Relaxed structures: Fm-3m Ag(100) on R-3m KLaS2(10-14)

9 cells of Ag(100) on 2 of KLaS2(10-14), with [01-1] along [1-210]; the film is strained by +1.4% and −1.4% in the plane and +0.0% along its normal. The learned potential PET-MAD placed the film on the substrate, for up to three pairs of terminations. DFT then relaxed up to 6 Å on each side of the interface, with the rest of the substrate held and the rest of the film rigid, and the same atoms of each slab alone.

The interface (Ag54K12La12S24), relaxed in r2SCAN+rVV10:
102
Lattice="8.5438 0 0 0 8.7787 0 0 0 43.2" pbc="T T F"
S 0 0.869 7.452
S 4.272 0.869 7.452
K 2.138 7.196 7.506
K 6.409 7.196 7.506
La 2.136 2.693 7.694
La 6.408 2.693 7.694
S 4.269 4.708 7.731
S 8.541 4.708 7.731
S 2.134 2.88 10.493
S 6.406 2.88 10.493
K 4.269 0.458 10.609
K 8.541 0.458 10.609
La 4.27 4.882 10.592
La 8.542 4.882 10.592
S 2.131 6.835 10.753
S 6.402 6.835 10.753
S 0 4.967 13.504
S 4.272 4.967 13.504
K 2.136 2.542 13.661
K 6.408 2.542 13.661
La 2.136 6.931 13.661
La 6.408 6.931 13.661
S 0 0.118 13.817
S 4.272 0.118 13.817
S 2.136 7.046 16.565
S 6.408 7.046 16.565
La 0 0.232 16.721
La 4.272 0.232 16.721
K 0 4.621 16.721
K 4.272 4.621 16.721
S 2.136 2.196 16.877
S 6.408 2.196 16.877
S 0.002 0.338 19.614
S 4.274 0.336 19.609
La 2.138 2.302 19.785
La 6.41 2.302 19.784
K 2.135 6.692 19.761
K 6.414 6.691 19.757
S 0.003 4.265 19.941
S 4.274 4.27 19.89
S 2.163 2.434 22.674
S 6.388 2.433 22.674
La 4.276 4.433 22.744
La 0.003 4.404 22.817
K 0.003 8.754 22.774
K 4.276 8.752 22.761
S 2.144 6.319 22.924
S 6.407 6.32 22.91
Ag 2.845 2.87 25.442
Ag 5.766 2.87 25.433
Ag 2.837 5.912 25.458
Ag 5.779 5.912 25.45
Ag 2.868 0.012 25.738
Ag 5.751 0.012 25.732
Ag 0.035 2.938 25.718
Ag 0.038 5.92 25.718
Ag 0.038 0.043 25.86
Ag 4.309 4.4 27.415
Ag 4.31 1.546 27.594
Ag 1.509 4.414 27.593
Ag 7.105 4.415 27.588
Ag 4.31 7.247 27.594
Ag 1.494 1.531 27.693
Ag 7.123 1.532 27.69
Ag 1.489 7.301 27.696
Ag 7.128 7.3 27.693
Ag 0.037 0.024 29.686
Ag 2.908 0.018 29.672
Ag 5.712 0.017 29.671
Ag 0.036 2.973 29.676
Ag 2.909 2.975 29.666
Ag 5.71 2.976 29.665
Ag 2.906 5.844 29.67
Ag 5.712 5.843 29.668
Ag 0.036 5.851 29.679
Ag 1.461 1.483 31.744
Ag 4.309 1.483 31.744
Ag 7.157 1.483 31.744
Ag 1.461 4.41 31.744
Ag 4.309 4.41 31.744
Ag 7.157 4.41 31.744
Ag 1.461 7.336 31.744
Ag 4.309 7.336 31.744
Ag 7.157 7.336 31.744
Ag 0.034 0.019 33.793
Ag 2.882 0.019 33.793
Ag 5.729 0.019 33.793
Ag 0.034 2.945 33.793
Ag 2.882 2.945 33.793
Ag 5.729 2.945 33.793
Ag 0.034 5.871 33.793
Ag 2.882 5.871 33.793
Ag 5.729 5.871 33.793
Ag 1.457 1.483 35.799
Ag 4.305 1.483 35.799
Ag 7.153 1.483 35.799
Ag 1.457 4.41 35.799
Ag 4.305 4.41 35.799
Ag 7.153 4.41 35.799
Ag 1.457 7.336 35.799
Ag 4.305 7.336 35.799
Ag 7.153 7.336 35.799

The strained slab of Fm-3m Ag(100) alone (Ag54), relaxed in r2SCAN+rVV10:
54
Lattice="8.5438 0 0 0 8.7787 0 0 0 24" pbc="T T F"
Ag 0.042 0.01 6.937
Ag 2.89 0.01 6.937
Ag 5.738 0.01 6.937
Ag 0.042 2.937 6.937
Ag 2.89 2.937 6.937
Ag 5.738 2.937 6.937
Ag 0.042 5.863 6.937
Ag 2.89 5.863 6.937
Ag 5.738 5.863 6.937
Ag 1.466 1.473 8.923
Ag 4.314 1.473 8.923
Ag 7.162 1.473 8.923
Ag 1.466 4.399 8.923
Ag 4.314 4.399 8.923
Ag 7.162 4.399 8.923
Ag 1.466 7.326 8.923
Ag 4.314 7.326 8.923
Ag 7.162 7.326 8.923
Ag 0.043 0.01 10.958
Ag 2.891 0.01 10.958
Ag 5.739 0.01 10.958
Ag 0.043 2.936 10.958
Ag 2.891 2.936 10.958
Ag 5.739 2.936 10.958
Ag 0.043 5.862 10.958
Ag 2.891 5.862 10.958
Ag 5.739 5.862 10.958
Ag 1.468 1.473 13.019
Ag 4.316 1.473 13.019
Ag 7.163 1.473 13.019
Ag 1.468 4.399 13.019
Ag 4.316 4.399 13.019
Ag 7.163 4.399 13.019
Ag 1.468 7.325 13.019
Ag 4.316 7.325 13.019
Ag 7.163 7.325 13.019
Ag 0.04 0.008 15.068
Ag 2.888 0.008 15.068
Ag 5.736 0.008 15.068
Ag 0.04 2.934 15.068
Ag 2.888 2.934 15.068
Ag 5.736 2.934 15.068
Ag 0.04 5.86 15.068
Ag 2.888 5.86 15.068
Ag 5.736 5.86 15.068
Ag 1.463 1.473 17.074
Ag 4.311 1.473 17.074
Ag 7.159 1.473 17.074
Ag 1.463 4.399 17.074
Ag 4.311 4.399 17.074
Ag 7.159 4.399 17.074
Ag 1.463 7.325 17.074
Ag 4.311 7.325 17.074
Ag 7.159 7.325 17.074
